Relaxed structures from a DFT study of an adlayer of atomic I on Si/Ti-terminated Ti5Si3(0001)

They can include metastable forms and reference structures, such as a clean host or a free molecule. Learned potentials proposed many of the starting structures, and made any amorphous part.

A slab (ISi36Ti54, net moment 3.3 μB), relaxed in rev-vdW-DF2 with the first 48 atoms held:
91
Lattice="12.894 0 0 -6.447 11.1665 0 0 0 25" pbc="T T F"
Si 6.447 0.807 6
Si 2.525 1.458 6
Si 10.369 1.458 6
Ti 0 1.858 6
Ti 4.838 2.793 6
Ti 8.056 2.793 6
Si 0 4.529 6
Si 3.922 5.18 6
Si 8.972 5.18 6
Ti 6.447 5.58 6
Ti -1.609 6.515 6
Ti 1.609 6.515 6
Si 6.447 8.251 6
Si -2.525 8.902 6
Si 2.525 8.902 6
Ti 0 9.303 6
Ti -4.838 10.237 6
Ti 4.838 10.237 6
Ti 4.298 0 7.276
Ti 8.596 0 7.276
Ti -2.149 3.722 7.276
Ti 2.149 3.722 7.276
Ti -4.298 7.444 7.276
Ti 4.298 7.444 7.276
Ti 1.609 0.929 8.552
Ti 11.285 0.929 8.552
Ti 6.447 1.864 8.552
Si 3.922 2.264 8.552
Si 8.972 2.264 8.552
Si 0 2.915 8.552
Ti 4.838 4.651 8.552
Ti 8.056 4.651 8.552
Ti 0 5.586 8.552
Si -2.525 5.987 8.552
Si 2.525 5.987 8.552
Si 6.447 6.637 8.552
Ti -1.609 8.373 8.552
Ti 1.609 8.373 8.552
Ti 6.447 9.308 8.552
Si -3.922 9.709 8.552
Si 3.922 9.709 8.552
Si 0 10.36 8.552
Ti 4.298 0 9.829
Ti 8.596 0 9.829
Ti -2.149 3.722 9.829
Ti 2.149 3.722 9.829
Ti -4.298 7.444 9.829
Ti 4.298 7.444 9.829
Ti -1.574 6.536 11.05
Ti 1.573 6.536 11.049
Si 6.447 0.756 11.122
Si 2.55 1.472 11.083
Si 10.344 1.472 11.084
Ti 0 1.825 11.083
Ti 4.864 2.809 11.082
Ti 8.029 2.808 11.08
Si 0 4.499 11.113
Si 3.878 5.205 11.123
Si 9.015 5.205 11.122
Ti 6.447 5.549 11.082
Si 6.447 8.223 11.084
Si -2.552 8.917 11.114
Si 2.55 8.917 11.113
Ti 0 9.261 11.05
Ti -4.867 10.254 11.082
Ti 4.866 10.254 11.083
Ti 4.26 0.008 12.536
Ti 8.635 0.006 12.536
Ti 2.136 3.684 12.536
Ti 10.759 3.685 12.536
Ti 4.324 7.474 12.536
Ti 8.57 7.473 12.536
Ti 1.619 0.934 13.473
Ti 11.276 0.934 13.473
Ti 6.448 1.871 13.482
Ti 4.843 4.649 13.482
Ti 8.051 4.648 13.482
Ti 0 5.564 13.524
Si -2.547 5.974 13.546
Si 2.547 5.974 13.545
Ti -1.628 8.384 13.523
Ti 1.628 8.384 13.524
Ti 6.447 9.298 13.473
Si 0 10.386 13.546
Si 3.956 2.284 13.689
Si 8.939 2.284 13.687
Si 0 2.878 13.695
Si 6.447 6.599 13.688
Si -3.953 9.726 13.692
Si 3.954 9.727 13.695
I -0.001 7.444 15.682

A slab (I2Si36Ti54, net moment 2.1 μB), relaxed in rev-vdW-DF2 with the first 48 atoms held:
92
Lattice="12.894 0 0 -6.447 11.1665 0 0 0 25" pbc="T T F"
Si 6.447 0.807 6
Si 2.525 1.458 6
Si 10.369 1.458 6
Ti 0 1.858 6
Ti 4.838 2.793 6
Ti 8.056 2.793 6
Si 0 4.529 6
Si 3.922 5.18 6
Si 8.972 5.18 6
Ti 6.447 5.58 6
Ti -1.609 6.515 6
Ti 1.609 6.515 6
Si 6.447 8.251 6
Si -2.525 8.902 6
Si 2.525 8.902 6
Ti 0 9.303 6
Ti -4.838 10.237 6
Ti 4.838 10.237 6
Ti 4.298 0 7.276
Ti 8.596 0 7.276
Ti -2.149 3.722 7.276
Ti 2.149 3.722 7.276
Ti -4.298 7.444 7.276
Ti 4.298 7.444 7.276
Ti 1.609 0.929 8.552
Ti 11.285 0.929 8.552
Ti 6.447 1.864 8.552
Si 3.922 2.264 8.552
Si 8.972 2.264 8.552
Si 0 2.915 8.552
Ti 4.838 4.651 8.552
Ti 8.056 4.651 8.552
Ti 0 5.586 8.552
Si -2.525 5.987 8.552
Si 2.525 5.987 8.552
Si 6.447 6.637 8.552
Ti -1.609 8.373 8.552
Ti 1.609 8.373 8.552
Ti 6.447 9.308 8.552
Si -3.922 9.709 8.552
Si 3.922 9.709 8.552
Si 0 10.36 8.552
Ti 4.298 0 9.829
Ti 8.596 0 9.829
Ti -2.149 3.722 9.829
Ti 2.149 3.722 9.829
Ti -4.298 7.444 9.829
Ti 4.298 7.444 9.829
Ti 4.872 2.813 11.045
Ti 8.022 2.813 11.044
Ti 6.446 5.541 11.045
Si 6.447 0.762 11.146
Si 2.564 1.48 11.111
Si 10.329 1.48 11.112
Ti -0.001 1.829 11.088
Si 0 4.508 11.097
Si 3.882 5.203 11.147
Si 9.011 5.202 11.146
Ti -1.575 6.536 11.055
Ti 1.573 6.536 11.054
Si 6.447 8.206 11.112
Si -2.544 8.913 11.097
Si 2.542 8.912 11.097
Ti 0 9.262 11.055
Ti -4.864 10.253 11.087
Ti 4.863 10.252 11.088
Ti -2.099 3.717 12.532
Ti 2.099 3.716 12.532
Ti -4.278 7.49 12.532
Ti 4.278 7.491 12.532
Ti -2.179 11.127 12.532
Ti 2.179 11.125 12.532
Ti 1.611 0.93 13.484
Ti 11.282 0.931 13.486
Ti 6.447 1.866 13.536
Si 3.904 2.254 13.547
Si 8.99 2.254 13.546
Ti 4.837 4.652 13.537
Ti 8.055 4.65 13.537
Ti -0.001 5.565 13.525
Si 6.447 6.659 13.547
Ti -1.627 8.384 13.524
Ti 1.627 8.384 13.525
Ti 6.447 9.307 13.485
Si -2.549 5.973 13.57
Si 2.548 5.973 13.568
Si 0 10.388 13.569
Si 0 2.871 13.726
Si -3.961 9.731 13.725
Si 3.961 9.732 13.727
I 6.447 3.722 15.714
I -0.001 7.445 15.684

A slab (I3Si36Ti54, net moment 1.3 μB), relaxed in rev-vdW-DF2 with the first 48 atoms held:
93
Lattice="12.894 0 0 -6.447 11.1665 0 0 0 25" pbc="T T F"
Si 6.447 0.807 6
Si 2.525 1.458 6
Si 10.369 1.458 6
Ti 0 1.858 6
Ti 4.838 2.793 6
Ti 8.056 2.793 6
Si 0 4.529 6
Si 3.922 5.18 6
Si 8.972 5.18 6
Ti 6.447 5.58 6
Ti -1.609 6.515 6
Ti 1.609 6.515 6
Si 6.447 8.251 6
Si -2.525 8.902 6
Si 2.525 8.902 6
Ti 0 9.303 6
Ti -4.838 10.237 6
Ti 4.838 10.237 6
Ti 4.298 0 7.276
Ti 8.596 0 7.276
Ti -2.149 3.722 7.276
Ti 2.149 3.722 7.276
Ti -4.298 7.444 7.276
Ti 4.298 7.444 7.276
Ti 1.609 0.929 8.552
Ti 11.285 0.929 8.552
Ti 6.447 1.864 8.552
Si 3.922 2.264 8.552
Si 8.972 2.264 8.552
Si 0 2.915 8.552
Ti 4.838 4.651 8.552
Ti 8.056 4.651 8.552
Ti 0 5.586 8.552
Si -2.525 5.987 8.552
Si 2.525 5.987 8.552
Si 6.447 6.637 8.552
Ti -1.609 8.373 8.552
Ti 1.609 8.373 8.552
Ti 6.447 9.308 8.552
Si -3.922 9.709 8.552
Si 3.922 9.709 8.552
Si 0 10.36 8.552
Ti 4.298 0 9.829
Ti 8.596 0 9.829
Ti -2.149 3.722 9.829
Ti 2.149 3.722 9.829
Ti -4.298 7.444 9.829
Ti 4.298 7.444 9.829
Si 6.447 0.769 11.13
Si 2.558 1.477 11.13
Si 10.335 1.478 11.13
Ti 0 1.821 11.053
Ti 4.87 2.812 11.053
Ti 8.024 2.812 11.051
Si 0 4.491 11.13
Si 3.887 5.2 11.131
Si 9.004 5.199 11.129
Ti 6.446 5.543 11.053
Ti -1.577 6.534 11.053
Ti 1.575 6.535 11.052
Si 6.447 8.213 11.13
Si -2.559 8.922 11.13
Si 2.558 8.922 11.13
Ti 0 9.266 11.052
Ti -4.87 10.256 11.051
Ti 4.87 10.257 11.053
Ti 4.299 0.001 12.527
Ti 8.596 0 12.527
Ti -2.149 3.723 12.527
Ti 2.148 3.722 12.527
Ti -4.298 7.444 12.528
Ti 4.299 7.446 12.528
Ti 1.615 0.932 13.536
Ti 11.278 0.933 13.536
Ti 6.447 1.859 13.535
Ti 4.831 4.656 13.537
Ti 8.061 4.654 13.536
Ti 0 5.58 13.539
Ti -1.612 8.376 13.535
Ti 1.613 8.376 13.534
Ti 6.448 9.304 13.536
Si 3.906 2.256 13.586
Si 8.987 2.256 13.584
Si 0 2.933 13.586
Si -2.541 5.978 13.587
Si 2.541 5.977 13.584
Si 6.447 6.657 13.587
Si -3.905 9.7 13.584
Si 3.906 9.7 13.586
Si 0 10.379 13.586
I 0 0.002 15.711
I 6.446 3.724 15.71
I 0.001 7.445 15.711

A slab (I5Si36Ti54, net moment 1.2 μB), relaxed in rev-vdW-DF2 with the first 48 atoms held:
95
Lattice="12.894 0 0 -6.447 11.1665 0 0 0 25" pbc="T T F"
Si 6.447 0.807 6
Si 2.525 1.458 6
Si 10.369 1.458 6
Ti 0 1.858 6
Ti 4.838 2.793 6
Ti 8.056 2.793 6
Si 0 4.529 6
Si 3.922 5.18 6
Si 8.972 5.18 6
Ti 6.447 5.58 6
Ti -1.609 6.515 6
Ti 1.609 6.515 6
Si 6.447 8.251 6
Si -2.525 8.902 6
Si 2.525 8.902 6
Ti 0 9.303 6
Ti -4.838 10.237 6
Ti 4.838 10.237 6
Ti 4.298 0 7.276
Ti 8.596 0 7.276
Ti -2.149 3.722 7.276
Ti 2.149 3.722 7.276
Ti -4.298 7.444 7.276
Ti 4.298 7.444 7.276
Ti 1.609 0.929 8.552
Ti 11.285 0.929 8.552
Ti 6.447 1.864 8.552
Si 3.922 2.264 8.552
Si 8.972 2.264 8.552
Si 0 2.915 8.552
Ti 4.838 4.651 8.552
Ti 8.056 4.651 8.552
Ti 0 5.586 8.552
Si -2.525 5.987 8.552
Si 2.525 5.987 8.552
Si 6.447 6.637 8.552
Ti -1.609 8.373 8.552
Ti 1.609 8.373 8.552
Ti 6.447 9.308 8.552
Si -3.922 9.709 8.552
Si 3.922 9.709 8.552
Si 0 10.36 8.552
Ti 4.298 0 9.829
Ti 8.596 0 9.829
Ti -2.149 3.722 9.829
Ti 2.149 3.722 9.829
Ti -4.298 7.444 9.829
Ti 4.298 7.444 9.829
Ti 4.896 2.827 11.004
Ti -1.57 6.538 11.03
Ti 4.877 10.26 10.988
Si 6.456 0.789 11.105
Si 10.343 1.478 11.106
Ti 0.011 1.82 11.075
Ti 8.04 2.826 11.055
Si 0.007 4.49 11.111
Si 3.91 5.197 11.106
Ti 6.466 5.551 11.057
Ti 1.586 6.533 11.092
Si 6.451 8.22 11.105
Si -2.555 8.928 11.111
Ti 0.004 9.274 11.092
Ti -4.865 10.267 11.075
Si 2.58 1.49 11.24
Si 9.03 5.214 11.153
Si 2.571 8.929 11.241
Ti 8.576 0.042 12.506
Ti -2.116 3.702 12.521
Ti 2.173 3.781 12.518
Ti 4.325 7.407 12.507
Ti -4.3 7.484 12.521
Ti -2.085 11.158 12.518
Si 3.924 9.71 13.402
Ti 11.319 0.938 13.485
Ti 6.476 1.852 13.538
Si 3.961 2.287 13.492
Ti 4.841 4.683 13.538
Ti 8.063 4.654 13.533
Ti 0.007 5.577 13.509
Si -2.568 5.962 13.488
Ti -1.613 8.385 13.507
Ti 6.473 9.334 13.486
Si 9.017 2.262 13.601
Si 0.039 2.93 13.606
Si 6.469 6.678 13.602
Si -3.89 9.735 13.607
Si 2.536 6.009 13.658
Si 0.025 10.359 13.659
Ti 1.726 0.996 13.902
Ti 1.722 8.439 13.951
I 6.444 3.721 15.697
I -0.415 7.206 15.727
I 6.079 10.955 15.705
I 2.756 1.591 16.362
I 2.684 8.994 16.417

A slab (I5Si36Ti54, net moment 1.2 μB), relaxed in rev-vdW-DF2 with the first 48 atoms held:
95
Lattice="12.894 0 0 -6.447 11.1665 0 0 0 25" pbc="T T F"
Si 6.447 0.807 6
Si 2.525 1.458 6
Si 10.369 1.458 6
Ti 0 1.858 6
Ti 4.838 2.793 6
Ti 8.056 2.793 6
Si 0 4.529 6
Si 3.922 5.18 6
Si 8.972 5.18 6
Ti 6.447 5.58 6
Ti -1.609 6.515 6
Ti 1.609 6.515 6
Si 6.447 8.251 6
Si -2.525 8.902 6
Si 2.525 8.902 6
Ti 0 9.303 6
Ti -4.838 10.237 6
Ti 4.838 10.237 6
Ti 4.298 0 7.276
Ti 8.596 0 7.276
Ti -2.149 3.722 7.276
Ti 2.149 3.722 7.276
Ti -4.298 7.444 7.276
Ti 4.298 7.444 7.276
Ti 1.609 0.929 8.552
Ti 11.285 0.929 8.552
Ti 6.447 1.864 8.552
Si 3.922 2.264 8.552
Si 8.972 2.264 8.552
Si 0 2.915 8.552
Ti 4.838 4.651 8.552
Ti 8.056 4.651 8.552
Ti 0 5.586 8.552
Si -2.525 5.987 8.552
Si 2.525 5.987 8.552
Si 6.447 6.637 8.552
Ti -1.609 8.373 8.552
Ti 1.609 8.373 8.552
Ti 6.447 9.308 8.552
Si -3.922 9.709 8.552
Si 3.922 9.709 8.552
Si 0 10.36 8.552
Ti 4.298 0 9.829
Ti 8.596 0 9.829
Ti -2.149 3.722 9.829
Ti 2.149 3.722 9.829
Ti -4.298 7.444 9.829
Ti 4.298 7.444 9.829
Ti -0.003 1.804 11.026
Ti 4.886 2.81 11.011
Ti 0.003 9.276 11.033
Ti 4.869 10.243 11.032
Si 6.45 0.766 11.135
Si 10.343 1.472 11.1
Ti 8.034 2.81 11.055
Si 3.903 5.185 11.108
Si 9.018 5.198 11.132
Ti 6.459 5.532 11.052
Ti -1.567 6.54 11.077
Ti 1.585 6.534 11.089
Si 6.447 8.194 11.131
Si -2.56 8.924 11.113
Si 2.57 8.925 11.132
Ti -4.882 10.247 11.075
Si 2.549 1.472 11.196
Si 0.009 4.485 11.218
Ti 4.294 0.006 12.503
Ti 8.612 0.021 12.511
Ti 2.185 3.727 12.512
Ti 10.755 3.699 12.517
Ti -4.277 7.437 12.53
Ti 4.284 7.397 12.526
Ti 11.29 0.904 13.481
Ti 6.465 1.895 13.515
Si 0.026 2.862 13.536
Ti 4.828 4.658 13.536
Ti -1.609 8.386 13.509
Ti 1.591 8.366 13.501
Ti 6.45 9.29 13.519
Si 3.875 9.658 13.507
Si 0.004 10.429 13.509
Si 3.949 2.272 13.568
Si 9.009 2.258 13.608
Ti 8.098 4.663 13.551
Si -2.509 5.977 13.601
Si 6.459 6.656 13.572
Si -3.909 9.691 13.601
Si 2.514 5.973 13.65
Ti 1.705 0.94 13.854
Ti -0.006 5.464 13.92
I 6.463 3.749 15.7
I -0.009 7.893 15.733
I 6.108 10.98 15.715
I 2.876 1.466 16.301
I -0.175 4.309 16.374

A slab (I6Si36Ti54, net moment 1.2 μB), relaxed in rev-vdW-DF2 with the first 48 atoms held:
96
Lattice="12.894 0 0 -6.447 11.1665 0 0 0 25" pbc="T T F"
Si 6.447 0.807 6
Si 2.525 1.458 6
Si 10.369 1.458 6
Ti 0 1.858 6
Ti 4.838 2.793 6
Ti 8.056 2.793 6
Si 0 4.529 6
Si 3.922 5.18 6
Si 8.972 5.18 6
Ti 6.447 5.58 6
Ti -1.609 6.515 6
Ti 1.609 6.515 6
Si 6.447 8.251 6
Si -2.525 8.902 6
Si 2.525 8.902 6
Ti 0 9.303 6
Ti -4.838 10.237 6
Ti 4.838 10.237 6
Ti 4.298 0 7.276
Ti 8.596 0 7.276
Ti -2.149 3.722 7.276
Ti 2.149 3.722 7.276
Ti -4.298 7.444 7.276
Ti 4.298 7.444 7.276
Ti 1.609 0.929 8.552
Ti 11.285 0.929 8.552
Ti 6.447 1.864 8.552
Si 3.922 2.264 8.552
Si 8.972 2.264 8.552
Si 0 2.915 8.552
Ti 4.838 4.651 8.552
Ti 8.056 4.651 8.552
Ti 0 5.586 8.552
Si -2.525 5.987 8.552
Si 2.525 5.987 8.552
Si 6.447 6.637 8.552
Ti -1.609 8.373 8.552
Ti 1.609 8.373 8.552
Ti 6.447 9.308 8.552
Si -3.922 9.709 8.552
Si 3.922 9.709 8.552
Si 0 10.36 8.552
Ti 4.298 0 9.829
Ti 8.596 0 9.829
Ti -2.149 3.722 9.829
Ti 2.149 3.722 9.829
Ti -4.298 7.444 9.829
Ti 4.298 7.444 9.829
Ti 4.889 2.823 10.991
Ti -1.558 6.545 10.991
Ti 4.889 10.267 10.991
Si 6.458 0.782 11.092
Si 10.353 1.48 11.092
Ti 0.017 1.828 11.085
Ti 8.039 2.823 11.085
Si 0.011 4.504 11.092
Si 3.906 5.202 11.092
Ti 6.464 5.55 11.086
Ti 1.592 6.545 11.085
Si 6.458 8.226 11.092
Si -2.541 8.925 11.092
Ti 0.017 9.272 11.085
Ti -4.855 10.267 11.085
Si 2.586 1.493 11.255
Si 9.033 5.215 11.256
Si 2.586 8.937 11.255
Ti 8.599 0.074 12.51
Ti -2.083 3.688 12.51
Ti 2.152 3.796 12.51
Ti 4.364 7.41 12.51
Ti -4.295 7.518 12.51
Ti -2.084 11.132 12.51
Si 3.926 2.267 13.396
Si -2.521 5.989 13.396
Si 3.926 9.711 13.396
Ti 11.314 0.955 13.487
Ti 6.483 1.877 13.487
Ti 4.867 4.677 13.487
Ti 0.036 5.599 13.487
Ti -1.58 8.399 13.486
Ti 6.483 9.321 13.487
Si 9.012 2.293 13.648
Si 0.046 2.935 13.647
Si 2.565 6.016 13.647
Si 6.493 6.657 13.647
Si -3.882 9.738 13.648
Si 0.046 10.38 13.647
Ti 1.73 0.997 13.946
Ti 8.177 4.72 13.946
Ti 1.73 8.442 13.946
I 6.012 3.471 15.701
I -0.435 7.193 15.7
I 6.012 10.915 15.701
I 2.654 1.526 16.42
I 9.101 5.248 16.42
I 2.654 8.97 16.42

A slab (I6Si36Ti54, net moment 1.3 μB), relaxed in rev-vdW-DF2 with the first 48 atoms held:
96
Lattice="12.894 0 0 -6.447 11.1665 0 0 0 25" pbc="T T F"
Si 6.447 0.807 6
Si 2.525 1.458 6
Si 10.369 1.458 6
Ti 0 1.858 6
Ti 4.838 2.793 6
Ti 8.056 2.793 6
Si 0 4.529 6
Si 3.922 5.18 6
Si 8.972 5.18 6
Ti 6.447 5.58 6
Ti -1.609 6.515 6
Ti 1.609 6.515 6
Si 6.447 8.251 6
Si -2.525 8.902 6
Si 2.525 8.902 6
Ti 0 9.303 6
Ti -4.838 10.237 6
Ti 4.838 10.237 6
Ti 4.298 0 7.276
Ti 8.596 0 7.276
Ti -2.149 3.722 7.276
Ti 2.149 3.722 7.276
Ti -4.298 7.444 7.276
Ti 4.298 7.444 7.276
Ti 1.609 0.929 8.552
Ti 11.285 0.929 8.552
Ti 6.447 1.864 8.552
Si 3.922 2.264 8.552
Si 8.972 2.264 8.552
Si 0 2.915 8.552
Ti 4.838 4.651 8.552
Ti 8.056 4.651 8.552
Ti 0 5.586 8.552
Si -2.525 5.987 8.552
Si 2.525 5.987 8.552
Si 6.447 6.637 8.552
Ti -1.609 8.373 8.552
Ti 1.609 8.373 8.552
Ti 6.447 9.308 8.552
Si -3.922 9.709 8.552
Si 3.922 9.709 8.552
Si 0 10.36 8.552
Ti 4.298 0 9.829
Ti 8.596 0 9.829
Ti -2.149 3.722 9.829
Ti 2.149 3.722 9.829
Ti -4.298 7.444 9.829
Ti 4.298 7.444 9.829
Ti 4.88 2.82 11.039
Ti 8.012 2.821 11.039
Ti 6.447 5.54 10.992
Ti 0 9.247 11.011
Ti -0.001 1.825 11.073
Si 0 4.478 11.134
Si 3.889 5.197 11.106
Si 9.004 5.197 11.107
Ti -1.575 6.523 11.059
Ti 1.573 6.522 11.058
Si -2.547 8.913 11.112
Si 2.546 8.912 11.112
Ti -4.851 10.244 11.077
Ti 4.851 10.244 11.078
Si 6.447 0.77 11.199
Si 2.566 1.475 11.179
Si 10.327 1.476 11.18
Si 6.447 8.2 11.201
Ti 2.155 3.727 12.515
Ti 10.738 3.727 12.515
Ti -4.253 7.446 12.501
Ti 4.253 7.446 12.501
Ti -2.145 11.124 12.502
Ti 2.145 11.124 12.501
Si 6.447 6.655 13.415
Si 3.961 2.263 13.532
Si 8.933 2.263 13.532
Ti 4.84 4.648 13.491
Ti 8.056 4.649 13.495
Ti -1.63 8.371 13.544
Ti 1.63 8.37 13.545
Si 0 2.903 13.591
Ti 0.001 5.543 13.559
Si -2.539 5.962 13.607
Si 2.54 5.962 13.607
Si -3.928 9.708 13.619
Si 3.928 9.708 13.619
Si 0 10.324 13.557
Ti 1.71 0.982 13.757
Ti 11.183 0.982 13.758
Ti 6.447 9.2 13.764
Ti 6.447 1.773 13.858
I 6.446 4.174 15.714
I -0.001 7.432 15.699
I 6.449 0.562 16.299
I 2.055 1.169 16.336
I 10.84 1.169 16.336
I 6.447 8.698 16.335

A slab (I6Si36Ti54, net moment 1.2 μB), relaxed in rev-vdW-DF2 with the first 48 atoms held:
96
Lattice="12.894 0 0 -6.447 11.1665 0 0 0 25" pbc="T T F"
Si 6.447 0.807 6
Si 2.525 1.458 6
Si 10.369 1.458 6
Ti 0 1.858 6
Ti 4.838 2.793 6
Ti 8.056 2.793 6
Si 0 4.529 6
Si 3.922 5.18 6
Si 8.972 5.18 6
Ti 6.447 5.58 6
Ti -1.609 6.515 6
Ti 1.609 6.515 6
Si 6.447 8.251 6
Si -2.525 8.902 6
Si 2.525 8.902 6
Ti 0 9.303 6
Ti -4.838 10.237 6
Ti 4.838 10.237 6
Ti 4.298 0 7.276
Ti 8.596 0 7.276
Ti -2.149 3.722 7.276
Ti 2.149 3.722 7.276
Ti -4.298 7.444 7.276
Ti 4.298 7.444 7.276
Ti 1.609 0.929 8.552
Ti 11.285 0.929 8.552
Ti 6.447 1.864 8.552
Si 3.922 2.264 8.552
Si 8.972 2.264 8.552
Si 0 2.915 8.552
Ti 4.838 4.651 8.552
Ti 8.056 4.651 8.552
Ti 0 5.586 8.552
Si -2.525 5.987 8.552
Si 2.525 5.987 8.552
Si 6.447 6.637 8.552
Ti -1.609 8.373 8.552
Ti 1.609 8.373 8.552
Ti 6.447 9.308 8.552
Si -3.922 9.709 8.552
Si 3.922 9.709 8.552
Si 0 10.36 8.552
Ti 4.298 0 9.829
Ti 8.596 0 9.829
Ti -2.149 3.722 9.829
Ti 2.149 3.722 9.829
Ti -4.298 7.444 9.829
Ti 4.298 7.444 9.829
Ti 4.895 2.826 11.025
Ti 8.042 2.82 11.035
Ti -1.577 6.546 11.029
Ti 1.57 6.545 11.041
Ti 4.872 10.264 10.987
Si 6.451 0.785 11.087
Si 10.335 1.486 11.12
Ti 0.008 1.829 11.085
Si 0.007 4.505 11.089
Si 9.03 5.214 11.141
Ti 6.466 5.546 11.088
Si 6.448 8.225 11.097
Si -2.567 8.935 11.121
Ti -0.006 9.272 11.09
Ti -4.871 10.274 11.072
Si 2.574 1.5 11.24
Si 3.907 5.202 11.181
Si 2.564 8.927 11.237
Ti 4.346 0.017 12.516
Ti 8.561 0.031 12.493
Ti -2.09 3.722 12.516
Ti 2.144 3.799 12.516
Ti 4.328 7.426 12.503
Ti 8.572 7.477 12.523
Si 3.916 9.715 13.403
Ti 11.337 0.936 13.476
Ti 6.475 1.871 13.486
Si 9.056 2.246 13.517
Si 3.957 2.317 13.521
Ti 8.059 4.655 13.509
Ti -0.004 5.59 13.48
Si -2.579 5.971 13.493
Ti -1.617 8.394 13.516
Ti 6.464 9.319 13.493
Si 0.044 2.93 13.642
Si 2.495 6.056 13.612
Si 6.463 6.66 13.642
Si -3.895 9.73 13.593
Si -0.003 10.38 13.651
Ti 1.73 0.984 13.917
Ti 4.778 4.73 13.879
Ti 1.69 8.483 13.951
I 6.825 3.487 15.72
I -0.394 7.2 15.717
I 6.035 10.923 15.706
I 3.735 5.292 16.325
I 2.787 1.33 16.38
I 2.521 9.285 16.395

A slab (I6Si36Ti54, net moment 1.2 μB), relaxed in rev-vdW-DF2 with the first 48 atoms held:
96
Lattice="12.894 0 0 -6.447 11.1665 0 0 0 25" pbc="T T F"
Si 6.447 0.807 6
Si 2.525 1.458 6
Si 10.369 1.458 6
Ti 0 1.858 6
Ti 4.838 2.793 6
Ti 8.056 2.793 6
Si 0 4.529 6
Si 3.922 5.18 6
Si 8.972 5.18 6
Ti 6.447 5.58 6
Ti -1.609 6.515 6
Ti 1.609 6.515 6
Si 6.447 8.251 6
Si -2.525 8.902 6
Si 2.525 8.902 6
Ti 0 9.303 6
Ti -4.838 10.237 6
Ti 4.838 10.237 6
Ti 4.298 0 7.276
Ti 8.596 0 7.276
Ti -2.149 3.722 7.276
Ti 2.149 3.722 7.276
Ti -4.298 7.444 7.276
Ti 4.298 7.444 7.276
Ti 1.609 0.929 8.552
Ti 11.285 0.929 8.552
Ti 6.447 1.864 8.552
Si 3.922 2.264 8.552
Si 8.972 2.264 8.552
Si 0 2.915 8.552
Ti 4.838 4.651 8.552
Ti 8.056 4.651 8.552
Ti 0 5.586 8.552
Si -2.525 5.987 8.552
Si 2.525 5.987 8.552
Si 6.447 6.637 8.552
Ti -1.609 8.373 8.552
Ti 1.609 8.373 8.552
Ti 6.447 9.308 8.552
Si -3.922 9.709 8.552
Si 3.922 9.709 8.552
Si 0 10.36 8.552
Ti 4.298 0 9.829
Ti 8.596 0 9.829
Ti -2.149 3.722 9.829
Ti 2.149 3.722 9.829
Ti -4.298 7.444 9.829
Ti 4.298 7.444 9.829
Ti 0.012 1.816 11.014
Ti 4.87 2.812 11.039
Ti -1.58 6.533 11.033
Ti -4.87 10.27 11.012
Ti 4.891 10.268 11.011
Si 6.452 0.767 11.11
Si 2.571 1.485 11.138
Si 10.353 1.476 11.107
Ti 8.029 2.811 11.093
Si 3.889 5.205 11.109
Ti 6.448 5.548 11.094
Ti 1.594 6.536 11.071
Si 6.455 8.229 11.108
Ti 0.009 9.279 11.07
Si -0.002 4.493 11.169
Si 9.01 5.202 11.214
Si -2.558 8.919 11.17
Si 2.579 8.934 11.201
Ti 8.609 0.057 12.514
Ti 2.158 3.744 12.501
Ti 10.731 3.701 12.506
Ti 4.353 7.428 12.514
Ti 8.571 7.443 12.506
Ti -2.126 11.165 12.501
Ti 1.585 0.915 13.505
Ti 11.273 0.956 13.539
Ti 6.444 1.841 13.517
Si 3.861 2.229 13.507
Si 0.002 2.91 13.513
Ti 4.816 4.659 13.513
Si -2.479 6.013 13.533
Ti 6.464 9.283 13.543
Si -3.927 9.714 13.51
Si 3.954 9.728 13.483
Si 2.544 6.008 13.596
Si 0.029 10.366 13.594
Si 8.97 2.282 13.667
Ti 0.027 5.508 13.714
Si 6.46 6.626 13.665
Ti -1.664 8.437 13.714
Ti 1.733 8.445 13.768
Ti 8.154 4.707 13.955
I 5.949 3.439 15.734
I 6.437 11.163 15.694
I 0.052 5.092 16.294
I -2.016 8.666 16.293
I 2.123 8.671 16.347
I 8.996 5.193 16.434
